Relaxed surfaces of IrSbSe4 (P21/c)

Miller indices refer to the conventional cell with roughly a = 6.0 Å, b = 6.0 Å, c = 15.4 Å, beta = 96.3°. A slab's termination, or an adsorbate's site, needn't be the most stable one. Unless it was free, the lattice is the bulk crystal's, which may come from another functional.

A (001) slab (4 Ir, 4 Sb and 16 Se atoms), relaxed in r2SCAN+rVV10 with the first 10 atoms held:
24
Lattice="5.9539 0 0 0 5.9733 0 0 0 29.7052" pbc="T T F"
Se 5.24 2.225 11.54
Se 2.282 3.807 11.564
Se 2.779 1.113 13.325
Se 5.682 4.82 13.356
Sb 0.548 1.051 14.598
Sb 3.525 4.237 15.107
Se 2.705 0.469 16.349
Se 5.756 4.176 16.38
Se 5.259 1.482 18.141
Se 2.263 3.064 18.165
Sb 5.85 1.715 7.805
Se 3.402 1.931 8.421
Se 0.631 4.037 8.475
Se 3.671 5.172 10.121
Se 0.753 0.761 10.28
Ir 2.996 1.508 10.866
Ir 5.939 4.479 10.86
Ir 2.962 0.809 18.846
Ir 0.019 3.781 18.839
Se 3.73 4.528 19.425
Se 0.694 0.117 19.584
Se 3.608 1.252 21.23
Se 0.425 3.358 21.284
Sb 2.873 3.574 21.9
